Relaxed structures: Pt3V on amorphous HfO2

The learned potential PET-MAD made the oxide and the electrode by melting and quenching. DFT then relaxed the atoms toward forces of 0.1 eV/Å.

A periodic stack of oxide and electrode (Hf42O84Pt62V20), relaxed in r2SCAN:
208
Lattice="10.5 0 0 0 10.5 0 0 0 26.7153" pbc="T T T"
Hf 5.956 3.533 0.035
Hf 1.062 0.876 0.348
Hf 10.477 8.296 0.368
O 7.796 4.806 0.622
Hf 7.804 0.639 0.727
O 9.631 1.654 0.904
O 0.182 4.165 0.902
O 5.953 1.674 1.085
O 1.561 7.32 1.314
O 9.054 9.536 1.291
O 1.212 9.698 1.427
O 2.448 4.924 1.6
O 6.96 6.953 1.784
O 9.67 7.089 1.846
O 4.028 8.964 1.875
O 6.705 9.755 1.921
O 5.638 4.236 1.985
O 1.447 1.959 2.058
Hf 0.808 5.73 2.421
Hf 10.019 2.858 2.582
Hf 7.451 5.069 2.765
Hf 8.203 8.295 2.77
Hf 2.252 8.676 2.825
Hf 5.499 2.447 2.933
O 7.747 2.821 2.883
O 4.032 0.944 2.96
O 9.457 4.747 2.983
Hf 5.314 9.838 3.378
Hf 2.384 1.883 3.822
O 9.538 1.44 3.922
O 1.074 3.659 3.891
O 1.351 7.11 3.908
O 1.657 10.332 3.977
O 7.991 6.481 4.149
O 6.281 1.035 4.183
O 4.063 3.08 4.301
O 9.717 8.891 4.319
O 3.907 8.672 4.378
O 6.897 8.893 4.381
O 6.773 4.213 4.734
Hf 7.805 2.187 4.99
Hf 0 0.194 5.155
O 1.254 1.77 5.612
Hf 0.232 7.593 5.593
O 4.901 6.036 5.748
O 9.143 3.488 5.757
O 10.398 5.635 5.797
Hf 8.32 5.396 5.856
O 8.485 0.403 5.955
Hf 4.687 4.075 5.995
Hf 0.845 3.781 6.064
Hf 4.085 7.732 6.143
O 2.714 4.285 6.231
Hf 7.621 9.126 6.24
O 6.173 2.544 6.54
O 8.726 7.481 6.455
O 2.099 7.831 6.471
O 5.612 9.038 6.689
O 0.343 9.421 6.725
V 1.822 9.129 7.915
Pt 3.279 0.617 8.1
V 6.526 2.467 8.289
V 5.112 9.685 8.377
Pt 1.085 2.065 8.54
Pt 7.789 4.784 8.53
Pt 5.216 5.402 8.555
Pt 3.631 3.259 8.712
Pt 0.028 4.521 8.716
Pt 7.443 0.074 8.871
Pt 8.882 2.35 8.97
Pt 3.876 7.701 9.009
Pt 9.313 6.885 9.328
Pt 6.741 7.435 9.294
Pt 10.275 10.319 9.274
Pt 1.175 7.856 9.814
Pt 2.363 5.462 9.943
Pt 5.223 1.42 10.199
V 5.819 3.862 10.253
V 1.287 3.365 10.548
Pt 2.999 9.825 10.493
Pt 5.777 9.333 10.871
Pt 8.595 8.973 10.971
Pt 8.172 3.724 11.208
V 7.598 0.917 11.264
Pt 4.473 6.337 11.304
V 7.999 6.387 11.323
Pt 9.948 1.599 11.402
Pt 0.019 5.521 11.399
V 0.586 9.692 11.484
Pt 3.699 3.434 11.566
Pt 2 1.37 11.901
V 3.731 8.355 12.386
Pt 4.268 0.434 12.658
Pt 6.364 5.083 12.703
Pt 1.365 7.453 12.716
Pt 6.206 2.415 12.764
V 2.545 5.273 12.793
Pt 6.543 7.744 13.011
Pt 0.776 3.455 13.09
Pt 9.225 7.552 13.272
Pt 9.441 10.205 13.436
Pt 6.757 10.361 13.416
Pt 8.944 4.89 13.545
Pt 1.938 9.866 13.731
Pt 8.939 2.236 13.849
Pt 4.478 6.425 14.135
Pt 4.227 3.676 14.295
Pt 4.493 9.225 14.693
V 5.095 1.304 14.895
Pt 2.168 1.798 14.884
Pt 7.007 3.619 15.096
Pt 1.908 4.6 15.315
Pt 10.349 6.275 15.314
Pt 2.37 7.494 15.296
V 7.984 8.81 15.273
Pt 7.169 6.441 15.409
Pt 0.117 9.009 15.499
Pt 7.519 0.801 15.809
V 10.187 1.115 15.773
V 9.729 3.787 15.824
V 2.474 10.22 16.281
Pt 5.057 4.999 16.529
V 4.855 7.541 16.465
V 3.398 3.094 16.748
V 8.94 7.172 17.092
Pt 5.35 10.17 17.121
Pt 5.695 2.381 17.176
Pt 7.922 4.576 17.334
V 2.444 6.351 17.439
Pt 0.98 2.82 17.534
Pt 9.019 9.769 17.55
Pt 8.88 2.022 17.789
Pt 0.192 5.413 17.872
Pt 6.868 8.118 17.877
Pt 0.952 0.176 18.13
Pt 0.637 8.016 18.133
Pt 3.255 8.753 18.101
Pt 3.434 1.181 18.269
Pt 4.671 6.438 18.724
V 7.145 0.173 18.822
Pt 3.008 4.303 18.755
O 7.604 5.069 19.407
O 6.996 1.714 19.939
O 0.148 5.558 20.056
Hf 7.289 6.815 20.289
O 9.411 2.964 20.357
Hf 0.735 3.693 20.546
O 7.146 9.917 20.544
O 5.332 7.112 20.695
O 0.088 10.389 20.717
Hf 7.588 3.555 20.77
O 8.928 7.88 20.797
Hf 2.016 0.192 20.924
Hf 0.339 7.367 20.949
O 2.054 8.537 20.988
O 2.222 2.219 21.105
O 4.135 10.083 21.099
O 5.499 3.106 21.169
Hf 5.647 0.946 21.446
O 2.337 4.911 21.559
Hf 3.921 8.11 21.627
Hf 8.92 9.912 21.78
O 7.361 5.505 21.872
Hf 3.735 3.504 22.026
O 0.385 3.576 22.578
O 10.459 6.17 22.674
O 4.31 1.625 22.839
O 7.639 3.189 22.837
O 10.488 8.632 22.761
O 6.779 0.359 22.982
O 9.411 0.916 23.011
O 1.792 0.25 23.128
O 4.686 5.229 23.144
O 2.665 7.207 23.175
O 4.883 8.481 23.315
O 8.128 8.73 23.263
Hf 1.581 5.263 23.518
Hf 6.608 4.844 23.649
Hf 0.672 1.999 23.686
O 2.69 3.321 23.77
Hf 9.188 7.154 23.995
Hf 7.801 1.719 24.24
O 6.718 6.934 24.208
Hf 1.456 8.924 24.164
Hf 6.506 9.167 24.377
Hf 4.331 6.803 24.619
O 5.805 2.869 24.667
O 8.388 5.266 24.838
Hf 3.906 1.818 24.894
O 9.625 2.388 24.88
O 5.067 0.09 25.148
O 0.535 4.632 25.149
O 0.409 7.429 25.108
O 2.856 5.624 25.268
O 3.057 8.41 25.446
O 7.659 0.012 25.567
O 1.573 2.229 25.598
O 0.499 9.964 25.638
O 5.626 5.353 25.748
O 8.613 7.778 25.931
O 5.614 8.096 26.05
Hf 9.351 3.947 26.105
O 7.695 2.563 26.206
O 3.941 3.185 26.447
O 3.061 0.61 26.548
Hf 2.164 4.213 26.532
Hf 7.11 6.607 26.481
Hf 4.16 9.495 26.643

A periodic stack of oxide and electrode (Hf42O84Pt62V20), relaxed in r2SCAN:
208
Lattice="10.5 0 0 0 10.5 0 0 0 26.7823" pbc="T T T"
O 9.724 0.404 0.053
O 6.923 1.199 0.124
Hf 2.853 2.094 0.154
O 4.073 3.799 0.239
O 1.58 6.033 0.276
Hf 5.46 10.454 0.633
Hf 6.233 3.059 0.717
Hf 5.801 7.105 0.737
O 8.245 3.742 0.833
O 4.224 8.797 0.848
O 1.419 8.61 0.916
O 6.92 8.953 0.981
O 9.8 5.689 1.089
O 3.92 6.391 1.051
O 9.445 8.468 1.222
O 1.981 0.739 1.378
O 4.664 1.733 1.499
Hf 10.41 3.797 1.577
O 7.485 6.396 1.708
Hf 0.116 10.211 1.685
O 2.008 3.287 1.761
Hf 0.478 7.091 1.976
O 5.538 4.456 2.241
Hf 3.549 4.731 2.171
O 10.302 1.868 2.318
O 5.636 10.24 2.73
O 8.704 10.345 2.725
O 6.934 2.527 2.776
Hf 7.855 8.398 2.776
O 5.648 7.643 2.932
O 0.879 5.183 3.047
Hf 3.96 8.951 3.053
Hf 7.282 4.765 3.186
O 2.258 7.709 3.245
Hf 1.992 1.68 3.275
Hf 8.631 1.614 3.628
O 9.106 3.806 3.596
O 9.737 7.688 3.573
O 3.482 0.364 3.722
Hf 5.239 1.528 3.668
O 3.656 3.114 3.661
O 0.862 10.369 3.673
O 3.844 5.742 3.937
O 7.659 6.48 4.218
O 0.981 2.549 4.744
O 6.921 1.094 4.785
Hf 0.341 4.375 4.841
O 6.005 4.71 4.846
O 7.459 8.893 4.785
Hf 5.74 6.893 4.982
O 4.191 8.346 4.975
Hf 2.601 6.999 5.171
O 9.364 0.859 5.385
Hf 4.101 4.183 5.502
Hf 9.083 7.4 5.528
O 2.079 5.024 5.614
O 0.863 7.953 5.638
Hf 0.523 9.996 5.605
O 4.522 2.105 5.671
O 9.654 5.519 5.978
Hf 7.728 10.377 6.183
O 2.236 0.089 6.278
O 4.308 6.166 6.314
O 9.337 9.13 6.543
O 6.983 7.291 6.638
Hf 3.859 0.858 7.086
O 5.897 0.266 7.207
Pt 8.996 5.652 8.021
Pt 7.479 3.013 8.197
Pt 4.677 3.418 8.356
Pt 2.109 4.689 8.446
V 6.686 7.298 8.374
Pt 10.253 3.231 8.477
Pt 4.282 6.375 8.599
Pt 2.074 2.085 8.707
V 6.416 0.955 8.844
Pt 1.577 7.255 8.801
Pt 8.898 0.981 8.966
Pt 4.801 9.042 9.083
Pt 2.216 9.841 9.21
Pt 6.613 5.159 9.358
Pt 10.182 9.093 9.431
Pt 7.482 9.279 9.489
V 0.124 5.477 9.833
Pt 4.198 1.174 9.942
Pt 8.504 6.886 10.33
V 0.448 0.9 10.375
V 3.21 3.563 10.432
V 3.221 7.665 10.54
Pt 8.602 3.762 10.637
Pt 5.898 3.049 11.09
Pt 0.719 3.363 11.176
Pt 4.747 5.582 11.254
Pt 6.194 0.335 11.518
Pt 6.001 8.046 11.469
V 3.793 9.784 11.588
Pt 8.916 10.271 11.574
Pt 2.087 5.614 11.739
Pt 1.244 9.402 11.69
V 7.204 5.359 11.98
Pt 2.383 1.409 12.053
Pt 9.901 5.474 12.307
Pt 3.837 3.604 12.873
Pt 8.526 7.903 12.875
Pt 10.246 1.611 12.991
Pt 3.837 7.564 13.022
Pt 7.995 3.149 13.198
Pt 0.851 7.454 13.37
V 5.858 1.993 13.461
V 1.343 3.518 13.662
Pt 4.933 9.977 13.936
Pt 5.424 5.464 14.038
V 6.327 7.853 13.983
Pt 7.549 10.379 13.992
Pt 2.259 9.71 14.12
Pt 10.088 9.792 14.348
Pt 8.033 5.678 14.428
Pt 2.704 5.522 14.532
Pt 3.394 1.801 14.665
Pt 0.143 5.422 15.174
V 1.045 1.136 15.288
Pt 9.75 2.885 15.365
V 9.422 7.562 15.367
Pt 6.842 3.569 15.6
V 5.724 1.212 15.787
Pt 4.232 7.561 15.764
V 1.566 7.738 15.766
Pt 4.27 4.067 16.143
Pt 6.339 9.253 16.223
V 6.293 6.09 16.362
Pt 3.546 10.228 16.393
V 8.622 10.304 16.375
Pt 8.552 5.25 17.172
Pt 2.148 5.711 17.195
Pt 7.886 1.883 17.285
Pt 2.47 2.257 17.325
Pt 10.47 1.165 17.53
Pt 8.315 7.984 17.46
Pt 0.324 9.007 17.51
Pt 0.305 3.863 17.686
Pt 5.267 2.17 17.964
V 0.04 6.531 18.045
Pt 2.816 8.179 18.119
V 6.023 4.595 18.159
Pt 5.498 7.476 18.203
V 2.175 0.111 18.469
Pt 4.651 10.192 18.749
Pt 3.704 4.287 18.819
O 6.908 4.696 19.812
O 10.325 6.656 19.796
Hf 0.88 2.559 19.928
Pt 3.926 6.605 20.026
O 2.092 0.905 20.149
Hf 8.224 6.226 20.262
O 7.525 7.998 20.317
O 5.398 10.228 20.717
O 1.727 4.104 20.846
O 9.783 2.217 20.924
Hf 3.853 0.87 21.331
O 4.394 2.883 21.27
Hf 1.003 6.018 21.441
Hf 5.968 4.167 21.567
Hf 6.903 9.297 21.721
O 8.953 9.97 21.674
O 9.497 5.588 21.784
O 3.015 6.192 21.94
O 7.033 5.872 22.141
O 7.486 3.187 22.355
O 2.94 9.769 22.384
Hf 8.871 1.377 22.464
O 0.964 7.792 22.498
O 6.98 0.627 22.666
O 2.398 1.916 22.703
Hf 2.872 3.824 22.669
O 5.26 8.143 22.803
Hf 3.17 7.903 23.135
O 4.769 4.615 23.194
O 1.088 4.838 23.175
Hf 9.973 8.99 23.184
O 4.657 0.974 23.337
Hf 8.677 4.621 23.332
O 7.965 8.262 23.259
O 0.094 0.403 23.525
O 9.551 2.879 23.861
Hf 6.537 7.108 24.025
Hf 2.922 0.417 24.164
Hf 6.27 1.036 24.604
O 7.183 5.21 24.551
O 8.36 0.685 24.727
O 2.349 6.647 24.706
O 2.867 3.847 24.816
O 2.932 9.024 24.892
O 9.674 5.428 25.012
O 9.803 8.695 25.098
Hf 4.845 4.635 25.245
Hf 1.185 5.07 25.235
Hf 10.209 1.576 25.267
O 5.973 2.955 25.33
O 4.911 6.809 25.362
O 6.275 9.694 25.421
O 1.684 1.287 25.476
O 4.189 0.866 25.889
O 7.487 7.383 25.924
Hf 8.312 9.435 26.16
O 0.408 3.326 26.405
Hf 8.255 5.567 26.543
Hf 2.78 7.644 26.508
O 6.213 5.129 26.767

A periodic stack of oxide and electrode (Hf42O84Pt62V20), relaxed in r2SCAN:
208
Lattice="10.5 0 0 0 10.5 0 0 0 26.6174" pbc="T T T"
O 9.343 8.056 0.06
O 7.218 9.469 0.127
O 5.531 4.28 0.158
O 4.541 9.796 0.151
Hf 1.15 0.622 0.474
O 9.524 1.021 0.52
O 7.878 5.921 0.56
Hf 4.403 5.977 0.65
O 2.949 7.533 0.731
Hf 7.889 3.968 0.77
Hf 0.77 7.647 0.836
O 5.491 1.803 1.177
Hf 3.772 3.113 1.235
Hf 7.554 7.838 1.194
O 5.544 7.53 1.499
O 9.803 3.619 1.623
O 1.796 3.617 1.787
O 2.404 10.02 1.824
Hf 4.095 9.008 2.051
O 4.2 4.955 2.34
O 0.353 6.22 2.34
O 0.78 1.118 2.417
O 0.197 8.728 2.424
Hf 9.34 1.611 2.484
O 7.558 3.092 2.593
O 7.639 0.526 2.839
O 8.22 8.322 2.977
O 4.004 2.531 3.125
O 4.974 10.385 3.123
Hf 5.926 1.764 3.174
Hf 0.727 4.329 3.419
Hf 1.356 9.948 3.616
O 7.115 5.91 3.807
Hf 9.897 7.318 3.85
O 3.171 8.617 3.873
O 9.77 2.846 4.177
O 9.796 0.195 4.255
Hf 3.808 4.354 4.307
O 2.146 5.663 4.253
O 5.93 3.403 4.497
Hf 7.972 4.198 4.502
O 9.707 5.381 4.48
Hf 7.675 9.767 4.466
O 2.025 3.271 4.668
O 0.851 8.193 4.906
O 6.027 8.689 4.936
O 2.417 0.468 5.027
O 6.243 0.789 5.06
O 4.465 6.192 5.149
Hf 4.359 9.975 5.213
Hf 6.359 6.725 5.43
O 8.521 7.939 5.462
Hf 2.586 7.197 5.601
Hf 9.564 1.525 5.838
O 7.936 2.603 5.935
O 4.102 3.499 6.189
O 7.155 4.998 6.199
Hf 2.595 2.115 6.29
Hf 5.855 2.416 6.405
O 8.437 10.362 6.385
O 3.637 8.642 6.463
O 4.343 1.002 6.586
O 0.624 2.173 6.76
V 8.707 8.731 7.139
Pt 0.139 5.884 7.679
Pt 7.963 5.792 7.923
Pt 2.715 5.798 8.151
Pt 5.315 6.297 8.346
Pt 0.128 8.621 8.391
Pt 6.922 8.367 8.469
Pt 0.106 3.125 8.619
Pt 7.835 3.062 8.765
Pt 5.348 1.911 8.995
Pt 4.105 8.665 9.083
Pt 2.679 2.37 9.188
Pt 0.701 0.525 9.48
Pt 4.438 4.316 9.764
V 0.834 6.539 9.796
Pt 8.745 9.937 9.941
V 6.923 5.105 10.031
Pt 8.826 7.131 10.026
V 3.571 0.334 10.213
Pt 6.055 10.11 10.224
V 9.152 1.873 10.504
V 3.655 6.618 10.515
Pt 9.557 4.557 10.566
Pt 1.738 8.682 10.583
Pt 1.956 4.758 10.876
Pt 6.176 7.52 11.011
Pt 6.41 2.903 11.155
Pt 0.846 2.386 11.492
Pt 3.769 2.873 11.967
V 5.092 5.188 12.075
Pt 4.029 8.608 12.105
Pt 10.329 6.962 12.181
Pt 10.255 10.375 12.206
Pt 2.413 0.328 12.338
Pt 7.71 0.68 12.299
Pt 7.689 5.879 12.328
V 8.236 8.582 12.338
Pt 5.063 0.6 12.442
Pt 8.472 3.346 12.731
Pt 2.833 6.148 13.03
Pt 0.572 4.409 13.244
Pt 1.535 8.549 13.449
V 5.948 2.614 13.634
V 10.359 1.879 13.805
Pt 5.393 6.848 14.019
Pt 2.365 2.41 14.146
Pt 6.331 9.342 14.111
Pt 4.316 4.395 14.469
Pt 8.467 7.312 14.529
V 3.716 8.981 14.547
Pt 8.887 10.044 14.624
Pt 7.151 4.847 14.838
Pt 8.013 2.103 15.027
Pt 0.574 6.649 14.993
Pt 1.151 0.154 15.083
Pt 4.45 0.8 15.052
V 9.544 4.558 15.243
V 1.827 4.438 15.432
Pt 3.222 6.581 15.863
V 6.734 0.282 16.214
Pt 5.73 3.005 16.294
Pt 10.297 2.179 16.433
Pt 5.28 8.265 16.52
V 5.583 5.744 16.595
V 7.859 8.597 16.581
Pt 10.457 8.762 16.716
Pt 2.583 1.956 16.8
Pt 2.603 8.991 16.914
Pt 9.271 6.27 16.991
V 8.31 3.579 17.164
Pt 3.539 4.407 17.492
V 1.285 6.844 17.578
Pt 4.464 0.108 17.714
Pt 0.825 4.332 17.7
Pt 8.924 0.188 17.772
V 1.016 0.363 17.75
Pt 6.947 6.843 18.393
Pt 6.838 1.677 18.455
V 4.346 2.3 18.499
Pt 6.265 4.301 18.609
Pt 6.653 9.446 18.611
Pt 9.032 4.836 19.114
O 1.413 7.06 19.449
O 1.191 0.388 19.527
Hf 1.996 5.114 20.088
O 3.828 5.611 20.129
O 3.948 2.228 20.203
Hf 1.007 8.944 20.407
O 9.421 8.736 20.549
O 1.404 3.214 20.763
Hf 5.554 6.117 20.802
O 7.779 1.667 20.944
Hf 7.917 10.205 20.891
O 6.295 4.166 21.014
O 2.93 9.601 21.056
Hf 2.147 1.352 21.249
O 9.479 4.496 21.153
Hf 5.788 2.089 21.338
O 5.968 0.012 21.457
O 5.265 7.906 21.805
O 0.775 10.407 22.018
O 1.899 5.36 22.148
O 7.352 6.381 22.076
O 0.725 7.862 22.08
Hf 9.198 7.462 22.225
Hf 4.407 9.686 22.363
O 3.942 1.303 22.475
Hf 7.892 4.304 22.454
Hf 0.458 3.889 22.612
O 8.077 9.078 22.744
O 4.697 5.666 22.831
O 1.565 2.174 23.033
O 6.506 2.789 23.077
O 9.262 2.899 23.349
O 9.486 5.573 23.342
Hf 5.923 7.062 23.674
Hf 0.96 9.218 23.688
Hf 2.898 5.574 23.929
O 2.807 10.169 24.128
O 2.301 7.54 24.191
O 9.877 7.905 24.173
O 5.094 8.919 24.165
O 3.829 3.67 24.301
O 7.075 5.018 24.338
O 1.282 4.439 24.445
Hf 2.967 1.833 24.462
O 10.087 0.008 24.591
O 7.583 0.54 24.768
Hf 5.772 3.507 24.8
O 7.465 7.453 24.939
O 4.968 1.539 24.965
Hf 8.461 9.268 24.983
Hf 9.183 1.879 25.081
Hf 9.059 6.126 25.268
O 4.534 6.681 25.269
Hf 3.491 8.618 25.474
O 0.745 2.181 25.675
O 9.301 4.055 25.826
O 7.314 2.547 26.031
O 1.407 9.273 26.126
Hf 6.094 0.621 26.289
O 0.368 6.063 26.27
O 2.897 4.787 26.527
O 2.881 1.699 26.615
Hf 0.873 4.106 26.567

A periodic stack of oxide and electrode (Hf42O84Pt62V20), relaxed in r2SCAN:
208
Lattice="10.5 0 0 0 10.5 0 0 0 26.6827" pbc="T T T"
Hf 8.382 4.776 -0.001
Hf 5.684 1.912 0.057
Hf 8.852 9.113 0.093
Hf 5.748 6.834 0.211
O 2.052 0.324 0.61
O 7.055 8.584 0.814
O 4.567 0.34 0.867
O 1.458 5.268 0.931
O 9.907 7.554 0.91
O 1.906 8.091 0.998
O 7.125 0.938 1.236
O 7.148 5.689 1.426
O 4.531 8.274 1.355
O 5.34 3.122 1.548
O 4.073 5.676 1.48
O 9.562 4.719 1.592
O 0.053 2.164 1.715
O 2.742 3.066 1.686
O 9.72 9.983 1.692
Hf 5.968 9.828 2.151
Hf 2.887 0.96 2.351
Hf 0.844 3.985 2.374
Hf 8.697 1.402 2.484
Hf 0.369 8.338 2.575
Hf 4.313 4 2.927
Hf 3.852 7.149 2.942
O 7.851 3.133 2.957
O 1.689 9.984 3.093
Hf 8.254 5.122 3.159
O 4.387 0.119 3.405
O 9.529 6.903 3.402
O 1.84 7.084 3.442
O 7.518 10.43 3.478
O 5.456 8.405 3.622
O 2.387 4.525 3.815
O 5.122 5.661 3.753
O 2.074 1.848 4.005
O 10.021 4.163 4.079
O 9.654 1.268 4.422
O 10.174 9.147 4.54
O 4.608 2.904 4.599
Hf 1.039 0.167 4.896
O 7.591 6.121 4.894
O 3.681 7.375 5.085
Hf 4.564 9.425 5.184
Hf 2.031 6.077 5.301
Hf 9.171 7.426 5.303
Hf 7.998 0.275 5.379
O 5.979 0.367 5.643
Hf 2.669 3.066 5.622
Hf 9.922 3.078 5.802
Hf 5.46 6.043 5.751
O 2.665 9.878 5.804
O 7.896 2.264 5.912
O 1.129 4.321 6.104
O 3.619 4.996 6.105
O 0.421 6.975 6.05
O 0.958 1.819 6.202
O 8.108 8.932 6.196
Hf 5.871 2.493 6.273
O 5.743 8.073 6.306
O 6.214 4.364 6.384
O 3.863 1.95 6.907
V 6.865 8.488 7.668
Pt 2.601 9.338 8.033
Pt 9.711 4.827 8.087
Pt 8.831 10.121 8.223
Pt 0.812 7.145 8.268
V 3.998 1.068 8.49
Pt 6.442 0.737 8.598
Pt 3.366 6.618 8.57
Pt 8.589 7.16 8.738
Pt 6.041 6.336 8.817
Pt 8.367 2.557 8.862
Pt 0.576 2.713 8.855
Pt 4.957 9.045 9.122
Pt 0.666 0.161 9.263
Pt 5.779 3.455 9.296
V 1.617 4.856 9.279
V 7.933 4.871 9.794
Pt 3.089 2.815 9.886
V 4.178 5.123 10.335
V 2.104 7.978 10.314
Pt 7.449 9.043 10.335
V 8.939 0.728 10.477
Pt 10.44 6.097 10.562
Pt 2.936 10.343 10.569
Pt 10.187 8.804 10.934
Pt 5.226 1.195 10.952
Pt 9.974 3.291 11.223
Pt 6.071 6.288 11.523
V 5.16 8.627 11.474
Pt 7.234 2.928 11.621
Pt 2.005 4.657 11.736
Pt 0.515 0.81 11.904
Pt 3.471 6.951 12.143
Pt 8.441 5.393 12.185
Pt 7.356 0.331 12.401
Pt 3.124 1.945 12.418
V 8.107 7.968 12.497
Pt 4.597 4.359 12.834
Pt 0.034 7.05 13.023
Pt 1.865 9.082 12.953
Pt 4.412 10.12 13.159
V 9.079 2.009 13.29
V 5.474 2.039 13.402
Pt 0.948 2.943 13.514
Pt 9.615 9.735 13.641
Pt 6.641 6.507 14.075
V 1.986 0.643 14.334
Pt 7.143 3.811 14.285
Pt 6.715 9.134 14.347
Pt 9.68 4.743 14.406
Pt 2.109 5.419 14.662
Pt 3.954 7.801 14.746
Pt 3.382 2.931 14.969
Pt 7.32 1.283 15.127
Pt 8.947 7.489 15.179
Pt 1.285 7.93 15.341
Pt 10.196 1.159 15.437
Pt 4.84 5.242 15.547
Pt 4.555 0.623 15.661
Pt 0.875 3.45 16.135
V 5.611 2.905 16.215
V 8.666 9.733 16.174
V 7.464 5.528 16.314
V 0.088 5.935 16.318
V 6.002 7.68 16.263
V 8.804 3.381 16.433
Pt 2.266 10.096 16.717
V 3.05 6.445 16.897
V 2.757 1.893 17.147
Pt 6.436 9.97 17.196
Pt 4.114 8.46 17.747
Pt 8.423 1.355 17.772
Pt 8.107 7.722 17.788
Pt 10.43 10.044 17.831
Pt 3.937 4.287 17.933
Pt 1.02 7.598 17.98
Pt 4.976 1.593 18.239
Pt 6.877 3.655 18.171
Pt 9.164 5.143 18.233
Pt 5.835 6.18 18.223
Pt 1.383 4.898 18.259
Pt 0.769 2.202 18.392
O 0.467 7.492 19.969
O 1.145 1.525 20.272
O 2.893 9.726 20.259
O 5.031 0.587 20.389
O 8.82 5.656 20.445
Hf 7.385 7.124 20.407
Hf 4.783 9 20.641
O 6.867 9.064 20.642
Hf 0.915 9.332 20.611
O 4.088 3.03 20.715
O 5.373 6.923 20.837
Hf 3.073 1.279 20.904
O 6.403 4.066 20.861
Hf 4.349 5.007 21.023
O 9.764 10.354 21.047
O 10.284 3.739 21.086
O 2.427 5.481 21.078
Hf 0.491 5.751 21.098
O 8.099 2.08 21.232
Hf 5.945 2.091 21.602
Hf 8.286 4.069 21.71
Hf 10.345 1.809 21.922
O 8.7 7.789 21.985
Hf 8.16 9.783 22.166
O 1.708 0.393 22.299
O 1.222 8.255 22.284
O 6.449 0.28 22.59
O 4.197 9.039 22.632
O 4.071 1.61 22.713
O 4.611 4.864 22.951
O 10.319 5.737 23.013
O 7.466 5.503 23.066
O 1.377 2.842 23.154
O 9.161 0.674 23.34
O 6.673 2.914 23.385
O 9.278 3.224 23.371
Hf 2.271 9.335 23.52
Hf 8.704 6.969 23.913
O 7.415 8.707 23.952
Hf 5.62 9.725 24.165
Hf 2.812 1.819 24.285
Hf 6.014 4.659 24.267
Hf 0.388 4.143 24.429
Hf 8.22 1.881 24.635
O 1.303 0.487 24.794
O 3.738 10.444 24.853
O 6.512 0.746 25.215
O 1.918 5.423 25.156
O 2.155 8.224 25.192
O 9.84 8.164 25.172
O 4.187 2.799 25.541
O 9.753 5.626 25.475
O 7.243 6.215 25.508
O 5.03 8.319 25.593
O 1.662 2.943 25.762
O 9.624 3.022 25.806
O 4.775 5.411 25.776
O 7.041 3.402 25.903
O 9.185 0.505 25.999
Hf 0.871 6.958 26.24
Hf 0.471 1.349 26.458
Hf 3.08 4.441 26.546
Hf 3.303 9.234 26.606
